Relaxed crystal structures

FeSbO4 (I41md), relaxed in r2SCAN+U+rVV10:
{"group": "I4_1md", "cell": {"a": 6.536, "c": 6.183}, "sites": [["Fe", "4a", 0, 0, 0], ["Sb", "4a", 0, 0, 0.5168], ["O", "8b", 0, 0.3027, 0.0052], ["O", "8b", 0, 0.3071, 0.5165]]}

Fe2O3 (C2/m), relaxed in r2SCAN+U+rVV10:
{"group": "C2/m", "cell": {"a": 5.251, "b": 8.758, "c": 5.335, "beta": 115.49}, "sites": [["Fe", "4g", 0, 0.3265, 0], ["Fe", "4i", 0.1591, 0, 0.3476], ["O", "4i", 0.7543, 0, 0.2587], ["O", "8j", 0.2701, 0.1673, 0.2143]]}

Fe2O3 (C2/m), relaxed in r2SCAN+U+rVV10:
{"group": "C2/m", "cell": {"a": 10.221, "b": 5.94, "c": 14.299, "beta": 89.3}, "sites": [["Fe", "4i", -0.0004, 0, 0.1222], ["Fe", "4i", 0.6677, 0, 0.4539], ["Fe", "4i", 0.3229, 0, 0.7916], ["Fe", "4i", 0.6486, 0, 0.8401], ["Fe", "4e", 0.25, 0.25, 0], ["Fe", "4i", 0.1682, 0, 0.3371], ["Fe", "8j", 0.9219, 0.2449, 0.3392], ["O", "4i", 0.0044, 0, 0.2571], ["O", "4i", 0.6633, 0, 0.5877], ["O", "4i", 0.3201, 0, 0.9195], ["O", "4i", 0.1787, 0, 0.083], ["O", "8j", 0.9068, 0.249, 0.0846], ["O", "4i", 0.8367, 0, 0.4065], ["O", "8j", 0.586, 0.2516, 0.406], ["O", "4i", 0.5025, 0, 0.7485], ["O", "8j", 0.2382, 0.2689, 0.7472]]}

FeSbO3 (R3m), relaxed in r2SCAN+U+rVV10:
{"group": "R3m", "cell": {"a": 5.628, "c": 7.095}, "sites": [["Fe", "3a", 0, 0, 0], ["Sb", "3a", 0, 0, 0.4081], ["O", "9b", 0.1788, 0.8212, 0.8838]]}
